Relaxed structures from a DFT study of these cases:
- bis(2,4-dimethylpentadienyl)ruthenium adsorbed on bare C54-TiSi2(001)
- the reaction Ru(dmpd)2 → C14H21Ru* + H* (by C-H scission; Ru(dmpd)2 = bis(2,4-dimethylpentadienyl)ruthenium) on bare C54-TiSi2(001)
- the reaction Ru(dmpd)2 → Ru(dmpd)* + dmpd* (with further changes of bonds; Ru(dmpd)2 = bis(2,4-dimethylpentadienyl)ruthenium) on bare C54-TiSi2(001)

They can include metastable forms and reference structures, such as a clean host or a free molecule. Learned potentials proposed many of the starting structures, and made any amorphous part.

A slab (C14H22RuSi64Ti32), relaxed in r2SCAN+rVV10 with the first 48 atoms held:
133
Lattice="12.5473 0 0 -1.763 12.492 0 0 0 30" pbc="T T F"
Si 4.962 0.254 6
Ti 2.242 0.781 6
Si 12.07 1.307 6
Si 9.447 1.816 6
Ti 6.727 2.342 6
Si 4.008 2.869 6
Si 1.384 3.377 6
Ti 11.212 3.904 6
Si 8.493 4.43 6
Si 5.869 4.939 6
Ti 3.15 5.465 6
Si 0.43 5.992 6
Si 10.354 6.5 6
Ti 7.634 7.027 6
Si 4.915 7.553 6
Si 2.292 8.062 6
Ti -0.428 8.588 6
Si 9.4 9.115 6
Si 6.776 9.623 6
Ti 4.057 10.15 6
Si 1.338 10.676 6
Si -1.286 11.184 6
Ti 8.542 11.711 6
Si 5.822 12.238 6
Ti 0 0 8.127
Si 9.828 0.527 8.127
Si 7.204 1.035 8.127
Ti 4.485 1.562 8.127
Si 1.765 2.088 8.127
Si 11.689 2.596 8.127
Ti 8.97 3.123 8.127
Si 6.25 3.65 8.127
Si 3.627 4.158 8.127
Ti 0.907 4.684 8.127
Si 10.735 5.211 8.127
Si 8.112 5.719 8.127
Ti 5.392 6.246 8.127
Si 2.673 6.773 8.127
Si 0.049 7.281 8.127
Ti 9.877 7.808 8.127
Si 7.158 8.334 8.127
Si 4.534 8.842 8.127
Ti 1.814 9.369 8.127
Si -0.905 9.896 8.127
Si 9.019 10.404 8.127
Ti 6.299 10.93 8.127
Si 3.58 11.457 8.127
Si 0.956 11.965 8.127
Si 0.908 1.075 10.25
Si 5.391 2.642 10.246
Ti 2.691 3.142 10.217
Si 9.874 4.17 10.237
Ti -0.878 6.228 10.224
Ti 3.624 7.793 10.233
Si 0.914 8.261 10.241
Si 5.382 9.872 10.239
Si 3.53 0.567 10.337
Si 8.031 2.096 10.273
Si -0.041 3.697 10.258
Ti 7.171 4.7 10.268
Si 4.45 5.241 10.272
Si 1.876 5.682 10.26
Si 8.945 6.765 10.258
Si 6.349 7.274 10.264
Si 10.85 8.774 10.325
Ti 8.105 9.361 10.31
Si 9.86 11.473 10.312
Si 7.197 11.992 10.28
Ti 6.229 0.003 10.355
Ti 10.751 1.555 10.393
Si 2.723 10.338 10.375
Ti 0.023 10.921 10.416
Si 10.229 3.05 12.342
Si 7.639 3.323 12.335
Si 4.995 10.961 12.339
Si 1.274 0.145 12.429
Si 5.644 1.52 12.355
Si 3.114 1.931 12.414
Ti 0.416 2.458 12.352
Ti 4.945 3.977 12.389
Si 2.258 4.348 12.384
Si -0.46 4.989 12.411
Ti 9.378 5.446 12.384
Si 6.705 6.072 12.393
Si 4.154 6.575 12.397
Ti 1.444 6.901 12.402
Si 8.736 7.946 12.379
Ti 5.946 8.596 12.382
Si 0.744 9.272 12.405
Ti 10.431 10.156 12.442
Si 7.623 10.842 12.354
Ti 8.351 0.775 12.483
Si 11.331 7.345 12.488
Si 3.263 8.939 12.481
Ti 2.274 11.766 12.56
Si 11.198 0.177 12.684
Ru -0.224 10.77 13.757
H 0.614 2.237 14.564
C 11.227 0.44 14.693
H 7.016 12.376 14.793
H 12.22 0.058 14.92
C 8.125 0.739 14.901
C 2.682 11.514 14.936
H 2.726 10.434 14.962
H 3.647 12.004 15.01
H 7.085 0.501 15.088
C 11.098 1.826 15.113
H 8.719 12.257 15.109
H -0.279 3.658 15.224
H 1.444 9.183 15.235
C 8.57 1.992 15.274
C 9.916 2.484 15.326
C -0.164 2.576 15.282
H 7.715 3.977 15.33
C 0.373 9.277 15.346
H 4.491 1.556 15.36
H 2.745 1.799 15.421
H -0.162 8.334 15.399
H 6.528 2.67 15.476
C 1.595 12.213 15.465
H 9.997 3.534 15.601
C 7.539 2.98 15.742
C 3.565 1.177 15.788
C 0.291 11.731 15.808
C -0.239 10.402 15.92
H 1.409 0.006 16.228
H 0.3 2.329 16.245
H 10.425 9.399 16.218
C 10.995 10.228 16.641
H 10.381 11.127 16.609
H 7.598 3.063 16.833
H 3.606 1.296 16.876
H -1.356 9.996 17.693

A slab (C14H22RuSi64Ti32), relaxed in r2SCAN+rVV10 with the first 48 atoms held:
133
Lattice="12.5473 0 0 -1.763 12.492 0 0 0 30" pbc="T T F"
Si 4.962 0.254 6
Ti 2.242 0.781 6
Si 12.07 1.307 6
Si 9.447 1.816 6
Ti 6.727 2.342 6
Si 4.008 2.869 6
Si 1.384 3.377 6
Ti 11.212 3.904 6
Si 8.493 4.43 6
Si 5.869 4.939 6
Ti 3.15 5.465 6
Si 0.43 5.992 6
Si 10.354 6.5 6
Ti 7.634 7.027 6
Si 4.915 7.553 6
Si 2.292 8.062 6
Ti -0.428 8.588 6
Si 9.4 9.115 6
Si 6.776 9.623 6
Ti 4.057 10.15 6
Si 1.338 10.676 6
Si -1.286 11.184 6
Ti 8.542 11.711 6
Si 5.822 12.238 6
Ti 0 0 8.127
Si 9.828 0.527 8.127
Si 7.204 1.035 8.127
Ti 4.485 1.562 8.127
Si 1.765 2.088 8.127
Si 11.689 2.596 8.127
Ti 8.97 3.123 8.127
Si 6.25 3.65 8.127
Si 3.627 4.158 8.127
Ti 0.907 4.684 8.127
Si 10.735 5.211 8.127
Si 8.112 5.719 8.127
Ti 5.392 6.246 8.127
Si 2.673 6.773 8.127
Si 0.049 7.281 8.127
Ti 9.877 7.808 8.127
Si 7.158 8.334 8.127
Si 4.534 8.842 8.127
Ti 1.814 9.369 8.127
Si -0.905 9.896 8.127
Si 9.019 10.404 8.127
Ti 6.299 10.93 8.127
Si 3.58 11.457 8.127
Si 0.956 11.965 8.127
Ti 6.274 0 10.245
Ti 10.779 1.537 10.238
Si 8.056 2.02 10.22
Ti 2.701 3.11 10.246
Si 0.001 3.599 10.245
Si 10.783 8.893 10.245
Ti 8.083 9.382 10.246
Si 2.728 10.472 10.22
Ti 0.005 10.955 10.239
Si 3.541 0.56 10.287
Si 0.964 1.009 10.269
Si 5.446 2.583 10.322
Si 9.929 4.093 10.298
Si 4.503 5.195 10.336
Si 1.834 5.685 10.28
Ti -0.882 6.246 10.333
Si 8.95 6.807 10.28
Si 6.282 7.297 10.336
Si 0.855 8.399 10.298
Si 5.339 9.909 10.322
Si 9.82 11.483 10.269
Si 7.244 11.932 10.287
Ti 7.22 4.688 10.382
Ti 3.564 7.804 10.382
Si 7.98 3.186 12.273
Si 2.805 9.306 12.273
Si 11.258 0.308 12.414
Ti 8.539 0.722 12.411
Si 5.868 1.282 12.416
Si 3.288 1.892 12.416
Ti 0.544 2.297 12.397
Si 2.232 4.414 12.394
Si -0.286 4.742 12.351
Ti 9.508 5.472 12.422
Ti 1.277 7.02 12.422
Si 11.07 7.751 12.351
Si 8.552 8.079 12.395
Ti 10.24 10.195 12.397
Si 7.497 10.6 12.416
Si 4.917 11.211 12.416
Ti 2.245 11.77 12.411
Si -0.474 12.184 12.415
Si 10.446 2.73 12.465
Ti 5.034 3.909 12.546
Si 6.846 6.223 12.485
Si 3.939 6.269 12.485
Ti 5.75 8.583 12.546
Si 0.339 9.76 12.464
H 6.695 3.757 14.064
H 4.091 8.734 14.065
Ru 5.393 6.245 14.421
C 5.857 4.113 14.69
H 10.277 5.095 14.68
H 0.508 7.391 14.681
C 4.929 8.378 14.69
H 5.102 3.326 14.84
H 8.843 3.957 14.848
C 9.191 4.978 14.758
C 1.594 7.51 14.759
H 1.94 8.531 14.847
H 5.684 9.165 14.841
H 2.169 4.359 15.238
H 8.621 8.13 15.235
H 0.597 5.163 15.348
H 10.192 7.324 15.347
C 8.496 5.985 15.396
C 2.29 6.504 15.398
C 1.627 5.194 15.7
C 9.16 7.295 15.698
C 6.189 4.834 15.88
C 7.171 5.871 15.924
C 3.614 6.621 15.926
C 4.596 7.657 15.881
H 1.638 5.024 16.782
H 3.742 5.976 16.79
H 7.044 6.515 16.789
H 9.148 7.465 16.78
H 4.532 3.997 16.996
H 6.255 8.493 16.995
C 5.533 4.4 17.162
C 5.255 8.091 17.162
H 6.142 3.598 17.591
H 4.646 8.893 17.592
H 5.485 5.195 17.905
H 5.303 7.295 17.905
